Relaxed crystal structures

MgVO2 (R-3m), relaxed in r2SCAN+U+rVV10:
{"group": "R-3m", "cell": {"a": 2.979, "c": 14.957}, "sites": [["Mg", "3a", 0, 0, 0], ["V", "3b", 0, 0, 0.5], ["O", "6c", 0, 0, 0.2543]]}

V2O5 (C2/c), relaxed in r2SCAN+U+rVV10:
{"group": "C2/c", "cell": {"a": 11.834, "b": 4.632, "c": 5.299, "beta": 104.15}, "sites": [["V", "8f", 0.141, 0.2383, 0.24], ["O", "4e", 0, 0.1108, 0.25], ["O", "8f", 0.1085, 0.4363, 0.9779], ["O", "8f", 0.296, 0.4296, 0.3679]]}

V2O5 (C2/m), relaxed in r2SCAN+U+rVV10:
{"group": "C2/m", "cell": {"a": 9.203, "b": 3.527, "c": 6.298, "beta": 130.98}, "sites": [["V", "4i", 0.943, 0, 0.1734], ["O", "4i", 0.1496, 0, 0.2511], ["O", "4i", 0.6334, 0, 0.9161], ["O", "2c", 0, 0, 0.5]]}

V2O5 (P21/m), relaxed in r2SCAN+U+rVV10:
{"group": "P2_1/m", "cell": {"a": 6.381, "b": 3.538, "c": 6.906, "beta": 91.14}, "sites": [["V", "2e", -0.0124, 0.25, 0.1854], ["V", "2e", 0.4333, 0.25, 0.3065], ["O", "2e", 0.153, 0.25, 0.3858], ["O", "2e", 0.3704, 0.25, 0.0833], ["O", "2e", 0.5301, 0.25, 0.6291], ["O", "2e", 0.7512, 0.25, 0.2676], ["O", "2e", 0.9717, 0.25, 0.8934]]}

CrVO5 (P21/m), relaxed in r2SCAN+U+rVV10:
{"group": "P2_1/m", "cell": {"a": 6.386, "b": 3.553, "c": 6.778, "beta": 92.33}, "sites": [["V", "2e", 0.9844, 0.25, 0.1877], ["Cr", "2e", 0.4419, 0.25, 0.3141], ["O", "2e", 0.1571, 0.25, 0.3851], ["O", "2e", 0.3848, 0.25, 0.0881], ["O", "2e", 0.533, 0.25, 0.6166], ["O", "2e", 0.7499, 0.25, 0.2725], ["O", "2e", 0.9719, 0.25, 0.8923]]}

V2O5 (P42/m), relaxed in r2SCAN+U+rVV10:
{"group": "P4_2/m", "cell": {"a": 6.622, "c": 3.54}, "sites": [["V", "4j", 0.2629, 0.1248, 0], ["O", "4j", 0.1932, 0.0594, 0.5], ["O", "4j", 0.3159, 0.3539, 0], ["O", "2d", 0.5, 0, 0]]}

V2O5 (Cm), relaxed in r2SCAN+U+rVV10:
{"group": "Cm", "cell": {"a": 9.439, "b": 3.541, "c": 6.377, "beta": 132.61}, "sites": [["V", "2a", 0.9425, 0, 0.189], ["V", "2a", 0.0704, 0, 0.8769], ["O", "2a", 1.0245, 0, 0.5086], ["O", "2a", 0.1448, 0, 0.2257], ["O", "2a", 0.8463, 0, 0.6984], ["O", "2a", 0.6461, 0, 0.9168], ["O", "2a", 0.3762, 0, 0.0851]]}

MgV2O6 (C2/m), relaxed in r2SCAN+U+rVV10:
{"group": "C2/m", "cell": {"a": 9.24, "b": 3.462, "c": 6.66, "beta": 113.17}, "sites": [["Mg", "2a", 0, 0, 0], ["V", "4i", 0.1884, 0, 0.6519], ["O", "4i", 0.0313, 0, 0.7162], ["O", "4i", 0.3454, 0, 0.8883], ["O", "4i", 0.3096, 0, 0.4376]]}

ZnV2O6 (C2/m), relaxed in r2SCAN+U+rVV10:
{"group": "C2/m", "cell": {"a": 9.204, "b": 3.49, "c": 6.516, "beta": 112.27}, "sites": [["Zn", "2a", 0, 0, 0], ["V", "4i", 0.1886, 0, 0.6526], ["O", "4i", 0.0282, 0, 0.7176], ["O", "4i", 0.3427, 0, 0.8917], ["O", "4i", 0.3087, 0, 0.4354]]}

Li3VO4 (Pmn21), relaxed in r2SCAN+U+rVV10:
{"group": "Pmn2_1", "cell": {"a": 6.265, "b": 5.394, "c": 4.896}, "sites": [["Li", "4b", 0.2474, 0.3326, 0.987], ["Li", "2a", 0.5, 0.8312, 0.9866], ["V", "2a", 0, 0.8307, -0.004], ["O", "4b", 0.2255, 0.6799, 0.8861], ["O", "2a", 0, 0.1329, 0.8877], ["O", "2a", 0.5, 0.172, 0.8451]]}

TaVO5 (P2/c), relaxed in r2SCAN+U+rVV10:
{"group": "P2/c", "cell": {"a": 12.274, "b": 4.752, "c": 5.465, "beta": 104.37}, "sites": [["V", "4g", 0.1355, 0.2429, 0.2341], ["Ta", "4g", 0.6458, 0.7451, 0.2663], ["O", "2e", 0, 0.1226, 0.25], ["O", "2f", 0.5, 0.594, 0.25], ["O", "4g", 0.1052, 0.4368, 0.9817], ["O", "4g", 0.6119, 0.9349, 0.9624], ["O", "4g", 0.2848, 0.421, 0.3698], ["O", "4g", 0.8055, 0.9393, 0.3652]]}

VSbO5 (P21/c), relaxed in r2SCAN+U+rVV10:
{"group": "P2_1/c", "cell": {"a": 12.259, "b": 4.697, "c": 5.401, "beta": 104.36}, "sites": [["V", "4e", 0.8966, 0.9887, 0.2382], ["Sb", "4e", 0.3827, 0.5075, 0.277], ["O", "4e", 0.7632, 0.8446, 0.2541], ["O", "4e", 0.8631, 0.1882, 0.9851], ["O", "4e", 0.0424, 0.1845, 0.3698], ["O", "4e", 0.3469, 0.6536, 0.9393], ["O", "4e", 0.5491, 0.667, 0.3746]]}

TaVO5 (P21/c), relaxed in r2SCAN+U+rVV10:
{"group": "P2_1/c", "cell": {"a": 12.293, "b": 4.748, "c": 5.459, "beta": 104.92}, "sites": [["V", "4e", 0.8984, 0.9884, 0.2351], ["Ta", "4e", 0.3832, 0.494, 0.2627], ["O", "4e", 0.764, 0.8576, 0.2506], ["O", "4e", 0.8637, 0.1846, 0.9841], ["O", "4e", 0.0424, 0.1849, 0.3718], ["O", "4e", 0.3526, 0.6804, 0.9563], ["O", "4e", 0.5469, 0.6716, 0.3702]]}

TaVO5 (P21/c), relaxed in r2SCANh:
{"group": "P2_1/c", "cell": {"a": 12.26, "b": 4.76, "c": 5.493, "beta": 104.65}, "sites": [["V", "4e", 0.8991, 0.9864, 0.2343], ["Ta", "4e", 0.3836, 0.4954, 0.2639], ["O", "4e", 0.7645, 0.8625, 0.253], ["O", "4e", 0.8647, 0.1806, 0.9887], ["O", "4e", 0.0424, 0.1853, 0.3711], ["O", "4e", 0.3536, 0.6844, 0.9627], ["O", "4e", 0.5473, 0.6741, 0.3715]]}

TaVO5 (P21/c), relaxed in r2SCAN+U+rVV10:
{"group": "P2_1/c", "cell": {"a": 13.684, "b": 5.456, "c": 13.707, "beta": 119.88}, "sites": [["Ta", "4e", 0.0579, 0.2449, 0.3575], ["Ta", "4e", 0.441, 0.7459, 0.2984], ["V", "4e", 0.1543, 0.7336, 0.5615], ["V", "4e", 0.3449, 0.2339, 0.4069], ["O", "4e", 0.004, 0.5368, 0.27], ["O", "4e", 0.0794, 0.7154, 0.1289], ["O", "4e", 0.1213, 0.5481, 0.9623], ["O", "4e", 0.1227, 0.0469, 0.001], ["O", "4e", 0.2043, 0.2312, 0.8651], ["O", "4e", 0.2962, 0.7469, 0.6579], ["O", "4e", 0.3677, 0.5468, 0.87], ["O", "4e", 0.3829, 0.0479, 0.8446], ["O", "4e", 0.4231, 0.2346, 0.0499], ["O", "4e", 0.4909, 0.041, 0.2621]]}

TaVO5 (P4/n), relaxed in r2SCAN+U+rVV10:
{"group": "P4/n", "origin": 2, "cell": {"a": 6.675, "c": 3.968}, "sites": [["V", "2a", 0.25, 0.75, 0], ["Ta", "2c", 0.25, 0.25, 0.291], ["O", "2c", 0.25, 0.25, 0.7497], ["O", "8g", 0.0427, 0.7032, 0.7612]]}

TaVO5 (C2/c), relaxed in r2SCAN+U+rVV10:
{"group": "C2/c", "cell": {"a": 7.846, "b": 7.51, "c": 7.497, "beta": 119.54}, "sites": [["V", "4e", 0, 0.3943, 0.25], ["Ta", "4a", 0, 0, 0], ["O", "4e", 0, 0.9389, 0.25], ["O", "8f", -0.0162, 0.2563, 0.0612], ["O", "8f", 0.2084, 0.5184, 0.3453]]}
